Relaxed structures: amorphous SiO2/HfO2 with an oxide layer of 75% Mo and 25% Al

Each slab has the added oxide between SiO2 below and HfO2 above. Learned potentials melted, quenched and relaxed it. DFT then relaxed only its middle, for up to 12 steps.

A slab (Al2Hf24Mo6O117Si24), relaxed in r2SCAN:
173
Lattice="10.5 0 0 0 10.5 0 0 0 30" pbc="T T F"
O 7.008 1.477 5.164
O 7.602 4.289 5.197
O 7.91 9.407 5.249
O 3.692 1.853 5.364
O 8.846 6.849 5.422
O 3.615 4.779 5.465
O 2.352 7.379 5.54
O 5.194 10.15 5.568
O 0.074 8.82 5.772
Si 6.789 10.482 5.808
Si 7.038 2.917 5.934
O 2.514 9.981 5.866
Si 9.007 8.393 5.975
Si 3.836 0.393 6.118
Si 3.943 3.288 6.119
Si 7.943 5.652 6.069
Si 2.973 6.073 6.287
Si 1.629 8.667 6.26
O 6.534 6.389 6.381
O 5.534 3.272 6.474
O 1.665 5.462 7.038
O 8.116 2.613 7.1
O 2.869 3.189 7.348
O 4.109 6.675 7.293
O 8.678 5.124 7.433
O 6.96 10.434 7.429
O 8.649 8.45 7.573
O 3.984 0.674 7.723
O 0.127 3.354 7.652
Si 5.672 6.67 7.713
Si 1.584 4.051 7.816
Si 9.042 3.619 7.948
O 1.655 8.47 7.886
Si 7.398 9.168 8.349
O 6.181 8.06 8.408
O 5.913 5.393 8.681
Si 3.64 0.718 9.278
Si 1.715 8.979 9.403
O 2.195 0.028 9.458
O 1.364 4.318 9.462
O 9.116 3.593 9.554
O 7.791 9.65 9.809
O 3.632 2.213 9.908
O 0.275 8.95 10.139
O 4.759 10.348 10.081
Si 6.125 5.097 10.261
O 2.721 8.067 10.313
Si 0.036 3.938 10.362
O 5.807 3.529 10.612
O 7.561 5.636 10.773
O 5.043 5.984 11.079
O 0.317 2.631 11.249
Si 4.46 2.774 11.192
O 10.081 5.165 11.342
Si 7.96 10.048 11.362
O 8.624 1.028 11.461
Si 0.139 9.239 11.741
Si 4.957 10.357 11.7
Si 2.798 8.101 11.947
O 3.659 3.947 12.012
Si 8.585 5.3 11.979
O 0.542 0.247 12.135
O 4.728 1.438 12.112
Si 10.052 1.524 12.149
O 9.051 9.037 12.06
O 6.487 9.927 12.052
Si 4.191 5.463 12.341
O 3.898 9.272 12.345
O 1.279 8.361 12.493
O 3.128 6.645 12.585
O 8.048 4.055 12.803
O 8.663 6.503 13.14
O 9.752 2.011 13.638
O 5.135 5.332 13.671
O 6.928 1.69 13.942
Al 8.302 2.85 13.985
O 10.331 4.868 14.555
Mo 9.421 6.25 14.807
O 5.029 3.008 15.215
O 0.139 7.574 15.188
O 5.463 10.4 15.204
O 7.671 8.319 15.283
Mo 4.797 4.761 15.425
O 5.121 7.303 15.459
Mo 6.41 1.45 15.641
O 7.811 3.161 15.674
O 3.171 4.982 15.757
Mo 6.085 8.681 15.796
O 8.344 5.786 16.139
O 7.87 0.624 16.348
O 2.671 8.002 16.566
O 5.774 5.082 16.934
Mo 1.048 7.676 16.885
O 0.16 1.664 17.285
O 5.848 2.02 17.34
O 0.549 5.973 17.309
Hf 7.656 4.163 17.416
O 0.182 9.131 17.435
O 6.032 9.084 17.533
Al 8.988 1.126 17.655
O 2.929 2.163 17.83
O 8.373 2.552 18.369
Mo 1.387 2.05 18.534
O 8.855 4.892 18.89
O 9.116 0.067 19.057
O 1.556 0.229 19.092
O 1.102 3.84 19.096
O 1.401 7.544 19.052
O 6.475 3.986 19.16
O 4.441 0.303 19.328
Hf 5.154 2.274 19.285
O 3.991 4.013 19.333
Hf 0.125 5.772 19.349
O 6.594 7.201 19.281
O 4.087 7.314 19.274
O 9.422 7.484 19.376
Hf 5.364 8.913 19.459
Hf 0.122 9.17 19.577
Hf 5.352 5.635 19.703
O 6.723 1.872 20.489
O 1.702 2.068 20.551
Hf 8.094 3.852 20.59
Hf 2.898 0.323 20.749
O 6.902 9.281 20.673
Hf 8.129 0.48 20.808
Hf 2.623 3.914 20.787
O 1.573 5.681 20.836
Hf 7.99 7.312 20.751
Hf 2.704 7.416 20.755
O 1.614 9.159 21.021
O 6.843 5.52 21.093
O 4.078 2.154 21.184
O 9.239 2.195 21.219
O 9.398 5.56 21.194
O 4.136 9.063 21.207
O 4.071 5.674 21.275
O 9.39 9.208 21.259
O 2.944 0.394 22.877
O 8.194 0.377 22.876
O 2.944 3.888 22.87
O 8.194 3.878 22.871
O 2.944 7.396 22.873
O 8.194 7.38 22.874
O 0.223 0.387 23.072
O 5.473 0.385 23.069
O 0.223 3.885 23.072
O 5.473 3.885 23.066
O 0.221 7.39 23.073
O 5.473 7.388 23.068
Hf 4.358 2.136 23.355
Hf 9.609 2.134 23.358
Hf 4.361 5.637 23.352
Hf 9.611 5.634 23.357
Hf 4.357 9.137 23.359
Hf 9.607 9.137 23.361
Hf 1.694 0.39 24.463
Hf 6.943 0.38 24.461
Hf 1.699 3.888 24.458
Hf 6.946 3.88 24.456
Hf 1.696 7.391 24.46
Hf 6.944 7.381 24.459
O 2.991 2.143 24.832
O 8.238 2.129 24.829
O 2.994 5.64 24.824
O 8.243 5.624 24.829
O 2.989 9.141 24.834
O 8.238 9.126 24.835
O 0.548 2.139 24.888
O 5.797 2.133 24.883
O 0.553 5.639 24.883
O 5.801 5.634 24.88
O 0.546 9.142 24.889
O 5.796 9.133 24.887

A slab (Al2Hf24Mo6O117Si24), relaxed in r2SCAN:
173
Lattice="10.5 0 0 0 10.5 0 0 0 30" pbc="T T F"
O 0.666 5.363 5.049
O 9.705 2.914 5.131
O 2.442 7.147 5.419
O 4.953 0.424 5.49
O 10.183 0.298 5.558
O 7.594 1.298 5.569
O 0.193 8.203 5.655
O 2.316 9.972 5.656
Si 9.18 1.547 5.908
Si 10.303 4.247 5.865
O 4.221 5.457 5.897
Si 0.956 6.766 5.872
O 5.508 2.968 6.025
O 4.506 8.368 6.118
Si 0.749 9.684 6.121
Si 6.073 1.426 6.172
O 6.653 5.391 6.163
Si 3.874 9.891 6.192
O 9.153 5.271 6.323
Si 3.725 6.947 6.355
Si 5.353 4.503 6.542
O 0.578 3.699 7.186
Si 7.882 5.614 7.168
O 9.308 1.839 7.506
O 0.909 6.389 7.472
O 6.154 0.969 7.738
O 7.91 7.113 7.819
O 0.769 9.697 7.755
O 3.804 10.355 7.757
O 3.369 6.848 7.951
O 5.13 4.514 8.163
Si 10.492 2.656 8.281
O 7.689 4.542 8.389
Si 4.909 0.551 8.706
O 1.204 1.643 8.659
Si 2.011 6.292 8.657
Si 0.805 0.121 9.075
Si 6.325 4.625 9.263
O 4.26 1.874 9.393
O 2.144 4.843 9.36
Si 7.677 7.098 9.437
O 9.918 3.4 9.577
O 9.821 0.174 9.758
O 6.394 6.136 9.874
O 1.566 7.289 9.883
O 7.434 8.597 9.865
O 5.504 10.233 9.976
O 8.992 6.492 10.143
O 1.843 10.201 10.242
O 6.218 3.417 10.342
Si 4.815 2.654 10.686
Si 2.375 4.492 10.932
Si 6.64 9.529 10.914
O 3.853 3.89 11.079
Si 10.141 3.351 11.176
Si 9.373 0.426 11.304
O 1.254 3.443 11.431
O 7.822 0.017 11.495
Si 1.526 7.185 11.512
O 9.531 1.98 11.742
Si 9.19 6.182 11.728
Si 1.619 10.043 11.847
O 9.426 4.585 11.899
O 2.381 5.836 11.851
O 4.845 1.684 11.991
O 0.047 6.978 12.122
O 5.993 8.686 12.111
O 2.122 8.535 12.2
O 0.022 10.15 12.183
O 2.44 0.711 12.627
O 7.925 6.62 12.569
Al 6.437 7.31 13.058
Si 3.72 1.547 13.17
O 5.131 6.04 13.236
O 3.45 3.156 13.589
O 6.208 3.589 13.872
Mo 4.781 4.441 13.988
O 4.202 0.852 14.524
O 6.779 7.758 14.762
O 1.374 5.563 15.498
O 6.567 10.412 15.626
O 4.537 4.722 15.739
O 4.471 8.864 15.989
Mo 6.93 8.799 16.202
Hf 4.571 0.53 16.401
O 8.546 8.805 16.663
O 3.056 1.997 16.929
O 5.594 2.1 16.98
O 0.825 7.762 17.042
Mo 1.2 5.964 17.114
O 0.553 0.442 17.171
Hf 4.428 3.541 17.423
O 3.171 6.833 17.481
O 6.007 7.394 17.457
O 10.187 5.112 17.625
Mo 4.361 8.099 17.6
Al 1.175 9.38 17.692
O 3.015 9.776 17.741
Hf 1.292 2.117 17.775
O 2.418 4.493 17.799
O 5.851 9.87 17.969
O 6.065 4.609 18.278
O 7.703 1.03 19.305
O 1.711 1.175 19.392
O 4.038 3.21 19.433
O 0.763 3.432 19.469
O 1.108 6.127 19.495
O 7.974 6.166 19.47
O 4.251 8.437 19.505
O 7.729 8.93 19.495
O 1.214 8.973 19.459
O 8.08 3.739 19.715
Mo 6.555 10.297 19.738
O 4.703 0.571 19.769
Hf 9.814 4.959 19.765
Hf 2.744 4.882 19.936
Mo 6.555 5.049 19.903
O 4.638 5.723 19.907
Hf 2.909 10.123 19.971
Hf 0.977 7.664 21.025
O 9.824 1.187 21.137
Hf 1.014 2.197 21.139
Hf 4.521 2.16 21.111
Hf 8.201 2.243 21.103
Hf 8.143 7.734 21.075
O 9.777 6.435 21.158
Hf 4.505 7.37 21.193
O 6.412 1.19 21.338
O 6.157 3.822 21.347
O 2.718 6.42 21.346
O 6.412 6.471 21.314
O 6.229 9.083 21.436
O 2.835 1.089 21.506
O 2.699 3.682 21.547
O 9.848 3.746 21.552
O 2.806 8.904 21.578
O 9.782 8.869 21.573
O 1.032 2.602 23.205
O 4.535 2.6 23.2
O 8.033 2.604 23.2
O 1.04 7.853 23.187
O 4.535 7.851 23.198
O 8.034 7.853 23.191
O 1.04 5.127 23.389
O 4.537 5.127 23.39
O 8.037 5.131 23.388
O 1.038 10.382 23.384
O 4.539 10.378 23.397
O 8.036 10.381 23.391
Hf 2.788 4.012 23.684
Hf 6.287 4.013 23.679
Hf 9.786 4.016 23.685
Hf 2.787 9.264 23.676
Hf 6.288 9.265 23.681
Hf 9.787 9.268 23.67
Hf 1.036 1.347 24.785
Hf 4.538 1.35 24.786
Hf 8.037 1.352 24.784
Hf 1.04 6.604 24.773
Hf 4.539 6.598 24.781
Hf 8.038 6.603 24.776
O 9.788 7.899 25.141
O 2.783 0.202 25.204
O 6.29 0.202 25.212
O 9.789 0.204 25.201
O 2.787 2.644 25.16
O 6.285 2.644 25.155
O 9.78 2.648 25.162
O 2.79 5.454 25.206
O 6.288 5.452 25.204
O 9.789 5.458 25.203
O 2.782 7.896 25.151
O 6.29 7.893 25.153

A slab (Al2Hf24Mo6O117Si24), relaxed in r2SCAN:
173
Lattice="10.5 0 0 0 10.5 0 0 0 31" pbc="T T F"
O 9.567 7.525 5.496
O 6.724 8.22 5.474
O 1.742 6.793 5.952
O 4.538 7.1 5.995
Si 8.147 7.855 6.264
Si 5.357 8.448 6.413
Si 0.199 6.823 6.474
O 7.968 3.675 6.644
O 10.166 5.298 6.723
Si 3.17 6.574 6.724
O 4.016 9.436 6.755
O 6.979 1.038 6.936
O 5.403 3.307 6.924
O 3.407 5.007 6.975
O 8.493 9.266 7.046
O 7.877 6.436 7.108
Si 6.842 2.643 7.272
Si 8.683 5.002 7.33
O 6.141 8.973 7.77
Si 7.304 10.127 7.757
Si 4.506 4.257 7.891
O 0.11 7.643 7.876
O 3.148 7.397 8.128
Si 3.329 9.028 8.203
O 1.824 9.548 8.453
O 5.345 5.358 8.804
O 6.963 2.756 8.882
O 3.683 3.305 8.902
O 8.854 4.557 8.903
Si 0.592 8.653 9.04
O 7.638 0.006 9.284
O 9.391 1.949 9.53
O 4.172 9.455 9.519
O 10.077 9.801 9.523
Si 8.339 3.198 9.617
Si 9.038 0.412 10.002
O 0.962 7.712 10.288
Si 5.189 5.867 10.379
Si 3.488 3.404 10.529
O 2.095 4.223 10.738
O 6.69 6.37 10.777
O 4.269 7.181 10.804
Si 4.318 8.836 11.008
O 4.63 4.481 11.089
O 7.991 3.476 11.167
O 3.396 1.936 11.285
O 9.295 6.609 11.421
O 9.021 0.277 11.623
O 1.081 0.598 11.645
Si 0.25 7.334 11.686
O 5.671 9.229 11.79
O 3.205 9.692 11.845
Si 7.756 6.678 11.95
Si 2.639 0.708 12.121
O 10.443 3.873 12.086
Si 1.41 4.602 12.142
O 1.187 6.191 12.359
Si 10.37 10.338 12.441
O 0.06 8.717 12.499
Mo 8.77 3.999 12.785
O 7.664 8.056 12.756
O 7.512 5.382 12.943
Si 6.385 8.962 13.227
O 2.2 3.797 13.277
O 2.563 0.931 13.744
O 8.507 2.663 13.728
O 6.813 10.365 13.914
O 10.421 0.406 13.955
O 9.588 5.088 14.31
O 5.545 8.085 14.262
O 6.239 2.296 14.753
Si 2.137 3.731 14.906
O 5.572 5.309 14.919
Mo 1.353 0.41 15.208
Si 6.712 0.781 15.247
O 1.706 9.279 15.203
O 3.699 3.308 15.309
O 1.799 5.217 15.322
Al 5.873 6.974 15.527
O 1.222 2.594 15.59
Mo 5.425 3.69 15.621
O 9.031 8.845 15.593
Mo 8.837 5.422 15.913
O 7.62 6.726 15.859
O 8.054 0.856 16.111
O 5.482 0.343 16.213
O 7.908 4.033 16.229
O 0.102 0.603 16.669
O 2.624 0.781 16.742
Al 1.456 5.595 16.962
O 4.987 7.152 16.961
Mo 8.924 9.808 16.958
O 10.167 5.697 17.085
O 5.556 3.72 17.293
O 2.321 7.014 17.345
Hf 4.282 0.385 17.704
O 2.124 4.097 17.728
O 7.372 9.373 17.816
Hf 1.189 2.074 17.892
Si 3.746 7.383 17.923
O 10.065 8.974 18.095
O 10.098 2.967 18.405
O 3.796 9 18.36
O 3.94 2.208 18.675
O 3.916 6.479 19.307
O 1.134 0.588 19.472
Hf 3.006 4.49 19.508
O 5.263 0.34 19.598
O 8.696 0.216 19.732
O 1.285 5.593 19.728
O 8.717 5.251 19.802
Hf 6.96 9.497 19.916
Hf 10.285 4.143 20.021
O 5.049 4.234 19.976
O 1.785 3.017 20.128
O 1.718 8.448 20.098
Hf 10.298 9.258 20.091
Mo 5.163 2.404 20.183
O 8.355 8.12 20.167
O 5.508 8.192 20.547
Hf 3.573 9.13 20.517
O 6.9 2.368 20.7
Hf 1.401 1.404 21.32
O 10.063 2.579 21.325
Hf 4.942 6.346 21.299
Hf 8.629 6.476 21.319
Hf 8.495 1.291 21.395
Hf 1.536 6.778 21.401
O 4.079 2.298 21.461
O 10.305 7.79 21.547
O 3.203 5.19 21.626
O 2.962 0.049 21.704
O 10.327 0.052 21.78
O 6.766 5.681 21.793
O 3.376 7.693 21.84
O 7.069 10.329 21.771
O 10.343 5.285 21.854
O 1.528 1.189 23.475
O 5.04 1.19 23.472
O 8.533 1.196 23.472
O 1.536 6.438 23.467
O 5.031 6.441 23.47
O 8.532 6.443 23.467
O 1.534 3.909 23.663
O 5.032 3.911 23.66
O 8.533 3.916 23.667
O 1.531 9.161 23.665
O 5.032 9.163 23.669
O 8.532 9.166 23.663
Hf 6.782 5.03 23.95
Hf 3.283 5.027 23.95
Hf 10.284 5.028 23.95
Hf 3.282 10.275 23.955
Hf 6.782 10.281 23.957
Hf 10.282 10.281 23.956
Hf 1.532 2.442 25.058
Hf 5.033 2.444 25.054
Hf 8.532 2.443 25.059
Hf 1.531 7.689 25.053
Hf 5.031 7.69 25.056
Hf 8.531 7.693 25.052
O 3.284 1.146 25.425
O 6.786 1.149 25.432
O 10.28 1.148 25.433
O 3.282 6.394 25.425
O 6.781 6.398 25.424
O 10.284 6.397 25.421
O 3.283 3.588 25.48
O 6.78 3.592 25.479
O 10.283 3.591 25.482
O 3.279 8.837 25.483
O 6.782 8.839 25.482
O 10.28 8.838 25.48

A slab (Al2Hf24Mo6O117Si24), relaxed in r2SCAN:
173
Lattice="10.5 0 0 0 10.5 0 0 0 30" pbc="T T F"
O 8.241 4.316 5.045
O 5.349 4.508 5.177
O 0.232 5.026 5.164
O 10.277 2.437 5.566
O 2.716 5.594 5.578
O 0.695 7.567 5.635
Si 9.689 3.949 5.75
O 0.072 10.287 5.813
Si 6.854 4.629 5.86
O 8.18 1.117 6.007
Si 1.188 6.043 5.982
O 2.595 9.152 5.994
Si 3.985 4.705 6.103
O 5.634 1.477 6.226
O 3.477 3.138 6.342
Si 0.996 9.025 6.301
Si 9.772 1.103 6.365
O 6.851 6.189 6.369
O 5.046 8.304 6.806
Si 7.044 1.832 6.921
Si 4.295 1.884 7.039
O 6.988 3.467 7.011
Si 3.743 9.258 7.143
Si 5.669 6.847 7.309
O 3.729 0.395 7.356
O 9.613 4.097 7.378
O 4.532 5.652 7.354
O 0.929 5.877 7.593
O 0.747 9.041 7.912
O 9.845 1.242 8.016
O 7.288 1.22 8.418
O 4.702 2.615 8.423
Si 10.188 5.199 8.416
O 3.22 8.6 8.536
O 8.346 9.08 8.498
O 8.946 6.193 8.701
O 6.398 7.083 8.734
Si 8.588 0.269 8.82
Si 7.989 7.51 9.047
Si 1.762 8.89 9.136
Si 3.904 3.021 9.832
O 0.367 4.595 9.784
O 3.059 4.458 9.975
O 1.203 7.65 9.978
O 2.677 1.995 10.134
O 1.878 10.12 10.124
O 8.74 0.26 10.419
O 8.121 7.491 10.651
Si 1.64 4.633 10.808
O 5.042 2.881 10.971
Si 2.64 0.674 11.097
O 4.243 0.401 11.389
Si 1.393 7.63 11.574
O 1.399 6.015 11.77
Si 8.11 0.198 11.942
O 6.828 1.192 11.961
Si 5.25 1.59 11.966
O 5.841 7.164 11.987
O 2.956 8.067 11.985
Si 7.41 7.692 12.054
O 1.713 3.719 12.16
O 1.748 0.662 12.418
O 0.401 8.539 12.396
O 7.439 9.255 12.377
O 9.35 0.421 12.928
Mo 4.274 7.229 12.957
Al 0.438 10.214 13.024
O 8.083 6.731 13.184
O 3.562 5.685 13.326
O 4.734 1.97 13.412
Mo 1.511 4.783 13.775
O 10.333 4.835 13.819
O 4.554 8.097 14.369
O 0.884 9.703 14.735
O 6.327 5.538 14.814
O 1.982 3.679 14.946
Mo 7.987 6.363 15.031
Al 4.894 1.771 15.087
O 1.548 6.583 15.078
O 9.603 7.613 15.073
O 6.542 0.923 15.245
Mo 0.684 8.19 15.636
O 8.789 5.132 15.806
O 5.341 3.239 15.87
O 3.821 0.761 16.003
O 9.131 1.748 15.996
Si 5.451 4.801 16.041
O 4.035 5.534 16.096
O 7.325 7.518 16.293
Mo 7.72 1.032 16.545
O 2.617 8.265 16.588
Hf 2.618 6.287 17.191
O 8.045 9.814 17.164
O 0.188 8.6 17.294
Hf 3.639 9.889 17.287
O 6.255 5.203 17.406
O 5.476 9.061 17.364
Si 6.999 8.581 17.464
O 1.037 5.237 17.572
O 0.94 1.694 17.858
O 7.023 1.952 17.929
O 2.173 9.892 18.789
O 3.622 5.568 18.916
O 4.282 0.484 18.978
O 7.293 7.955 18.959
O 1.868 7.192 19.1
Hf 5.645 5.534 19.205
O 9.765 3.524 19.278
O 9.835 0.268 19.358
Mo 0.451 1.972 19.426
O 9.902 7.029 19.36
Hf 0.586 8.809 19.414
Hf 5.727 1.718 19.523
O 5.069 3.591 19.473
Hf 0.684 5.347 19.49
O 1.733 3.477 19.689
O 5.059 7.511 19.655
O 6.64 10.286 19.768
Si 6.053 8.764 20.205
O 7.362 5.335 20.357
Hf 3.132 0.001 20.645
O 1.594 1.261 20.671
Hf 3.207 7.084 20.706
Hf 8.442 0.131 20.841
O 7.264 2.021 20.799
Hf 3.413 3.843 20.752
Hf 8.523 7.065 20.76
Hf 8.497 3.646 20.861
O 2.026 8.79 21.036
O 2.043 5.488 21.076
O 9.739 8.916 21.147
O 4.328 1.865 21.194
O 4.709 9.172 21.209
O 9.686 1.906 21.285
O 9.757 5.332 21.274
O 4.624 5.442 21.283
O 7.213 8.566 21.341
O 3.391 0.139 22.901
O 8.641 0.141 22.903
O 3.393 3.645 22.902
O 8.642 3.639 22.903
O 3.392 7.14 22.902
O 8.641 7.143 22.902
O 0.668 0.139 23.099
O 5.921 0.141 23.099
O 0.672 3.64 23.099
O 5.921 3.64 23.1
O 0.67 7.136 23.099
O 5.92 7.142 23.098
Hf 4.809 1.89 23.383
Hf 10.057 1.89 23.385
Hf 4.807 5.391 23.386
Hf 10.057 5.388 23.386
Hf 4.807 8.892 23.384
Hf 10.056 8.887 23.385
Hf 2.143 0.138 24.486
Hf 7.395 0.14 24.49
Hf 2.145 3.64 24.489
Hf 7.394 3.64 24.489
Hf 2.144 7.137 24.489
Hf 7.393 7.141 24.488
O 1 1.89 24.912
O 3.441 1.892 24.854
O 6.249 1.89 24.914
O 8.691 1.893 24.86
O 0.998 5.388 24.915
O 3.441 5.393 24.861
O 6.247 5.392 24.913
O 8.688 5.391 24.857
O 1 8.888 24.909
O 3.442 8.89 24.859
O 6.25 8.893 24.912
O 8.692 8.89 24.861

A slab (Al2Hf24Mo6O117Si24), relaxed in r2SCAN:
173
Lattice="10.5 0 0 0 10.5 0 0 0 30" pbc="T T F"
O 6.974 1.133 5.061
O 4.211 0.313 5.242
O 1.548 0.157 5.286
O 9.504 0.503 5.252
O 8.792 3.213 5.251
Si 8.408 1.641 5.65
O 10.424 8.464 5.779
Si 5.689 0.572 5.912
O 9.564 5.928 5.899
Si 0.152 10.073 5.945
Si 2.854 0.858 5.958
O 3.076 2.492 6.033
Si 8.686 4.574 6.197
O 7.142 5.053 6.178
O 6.045 9.573 6.406
Si 9.586 7.378 6.677
O 4.683 4.481 6.795
O 8.088 7.968 6.776
O 5.433 1.809 6.949
Si 4.251 2.934 7.094
Si 5.97 5.375 7.242
O 8.391 1.663 7.285
O 5.741 6.997 7.321
Si 6.633 8.383 7.319
O 2.651 0.529 7.568
O 0.504 2.255 7.623
O 0.215 10.229 7.581
O 9.149 4.119 7.69
Si 9.465 2.589 8.087
Si 1.196 0.878 8.202
O 10.138 7.206 8.21
O 3.826 2.789 8.634
O 6.43 4.784 8.678
O 6.766 9.087 8.761
O 9.245 2.335 9.647
O 0.979 0.978 9.81
Si 10.282 7.262 9.809
Si 3.73 3.204 10.167
O 2.696 4.459 10.177
O 0.253 5.75 10.232
O 8.755 7.696 10.246
Si 7.479 8.743 10.202
Si 6.136 4.812 10.293
O 0.938 8.257 10.444
Si 10.439 1.933 10.662
O 5.234 3.519 10.676
O 5.217 6.029 10.828
O 8.064 10.136 10.757
Si 1.304 4.728 10.945
O 3.124 1.99 11.034
O 7.565 4.825 11.059
O 0.59 3.304 11.173
O 3.519 7.907 11.246
O 6.346 8.223 11.217
O 4.94 10.486 11.45
Si 2.061 8.525 11.631
Si 5.018 7.398 11.664
Si 3.522 0.702 11.901
O 9.748 1.208 11.916
O 2.31 10.118 11.922
Si 8.394 0.365 12.144
O 1.71 5.334 12.375
O 7.054 1.139 12.673
Mo 8.347 5.079 12.768
Si 5.613 0.413 12.915
O 9.803 6.287 12.952
O 1.456 7.848 12.991
O 4.22 1.207 13.325
O 8.813 3.566 13.321
Si 0.895 6.357 13.315
O 5.085 7.328 13.29
O 8.773 9.8 13.34
O 7.158 5.62 13.815
O 5.859 9.715 13.945
Si 5.406 8.283 14.578
O 1.131 5.838 14.821
O 9.834 1.387 14.987
Mo 9.232 10.332 15.071
O 3.954 8.465 15.376
O 6.478 7.947 15.729
O 10.463 9.265 15.773
O 9.952 3.945 15.984
O 4.134 3.955 16.024
O 7.153 3.863 16.106
O 7.909 10.318 16.258
O 2.454 1.798 16.514
Mo 0.673 5.281 16.544
Mo 3.575 2.875 17.203
Mo 8.43 3.883 17.182
O 1.098 6.905 17.212
Mo 3.785 8.533 17.231
O 1.833 4.301 17.346
O 9.468 5.619 17.449
O 2.199 9.317 17.397
Hf 7.104 8.825 17.49
O 5.025 1.833 17.645
O 4.427 6.894 17.59
O 5.103 9.637 17.572
O 8.691 2.247 17.817
O 8.859 7.994 17.824
Hf 0.245 8.72 17.768
O 7.673 4.721 18.782
O 7.367 10.158 19.061
O 10.276 10.159 19.12
O 3.56 3.126 19.244
O 6.719 7.622 19.242
Hf 8.921 6.32 19.44
O 3.575 8.384 19.365
Hf 5 1.512 19.649
O 0.165 5.247 19.626
O 0.287 7.636 19.553
O 3.136 0.603 19.728
Hf 8.75 1.19 19.691
O 0.141 2.162 19.735
O 6.936 2.228 19.732
Hf 4.848 6.756 19.679
O 3.071 5.815 19.802
Al 1.597 1.285 20.258
Al 1.473 6.371 20.351
O 5.386 5.079 20.702
Hf 6.979 9.092 20.845
Hf 7.021 3.839 20.93
O 5.297 10.334 20.855
Hf 10.484 3.818 21.025
Hf 3.41 4.13 21.013
Hf 10.384 9.104 20.985
Hf 3.379 9.44 21.01
O 8.642 5.06 21.089
O 8.681 7.742 21.177
O 8.681 10.306 21.232
O 1.454 10.349 21.29
O 8.748 2.534 21.412
O 1.875 2.583 21.434
O 5.054 2.646 21.413
O 5.165 7.835 21.403
O 1.757 7.804 21.459
O 1.607 5.044 21.581
O 3.442 3.704 23.086
O 6.953 3.701 23.089
O 10.45 3.703 23.089
O 3.445 8.951 23.081
O 6.954 8.951 23.083
O 10.448 8.952 23.082
O 3.444 1.175 23.281
O 6.95 1.174 23.278
O 10.446 1.175 23.283
O 3.448 6.423 23.281
O 6.946 6.422 23.277
O 10.445 6.423 23.282
Hf 1.695 2.29 23.572
Hf 5.197 2.288 23.565
Hf 8.698 2.292 23.57
Hf 1.696 7.537 23.563
Hf 5.198 7.538 23.566
Hf 8.697 7.54 23.564
Hf 3.445 4.952 24.673
Hf 6.946 4.954 24.672
Hf 10.446 4.953 24.675
Hf 3.445 10.199 24.668
Hf 6.949 10.203 24.668
Hf 10.446 10.2 24.669
O 1.698 3.656 25.049
O 5.193 3.657 25.037
O 8.701 3.657 25.047
O 1.699 8.903 25.038
O 5.198 8.906 25.036
O 8.7 8.906 25.039
O 1.695 0.846 25.099
O 5.197 0.847 25.09
O 8.696 0.849 25.097
O 1.695 6.099 25.096
O 5.198 6.1 25.099
O 8.692 6.101 25.096
